Relaxed crystal structures

NaNiF3 (R3c), relaxed in r2SCAN+U:
{"group": "R3c", "cell": {"a": 5.441, "c": 13.58}, "sites": [["Na", "6a", 0, 0, 0.268], ["Ni", "6a", 0, 0, -0.0072], ["F", "18b", 0.5967, 0.0076, 0.2381]]}

ZnNiF5 (C2/c), relaxed in r2SCAN+U:
{"group": "C2/c", "cell": {"a": 8.378, "b": 5.845, "c": 7.505, "beta": 117.65}, "sites": [["Zn", "4e", 0, 0.5333, 0.25], ["Ni", "4a", 0, 0, 0], ["F", "4e", 0, 0.877, 0.25], ["F", "8f", 1.0354, 0.7007, 0.9597], ["F", "8f", 0.7611, -0.0484, 0.8599]]}

NaLiNi2F6 (R3), relaxed in r2SCAN+U:
{"group": "R3", "cell": {"a": 5.232, "c": 13.827}, "sites": [["Li", "3a", 0, 0, 0.29], ["Na", "3a", 0, 0, 0.777], ["Ni", "3a", 0, 0, -0.0112], ["Ni", "3a", 0, 0, 0.4931], ["F", "9b", 0.6421, 0.0077, 0.2361], ["F", "9b", 0.9816, 0.3864, 0.7312]]}
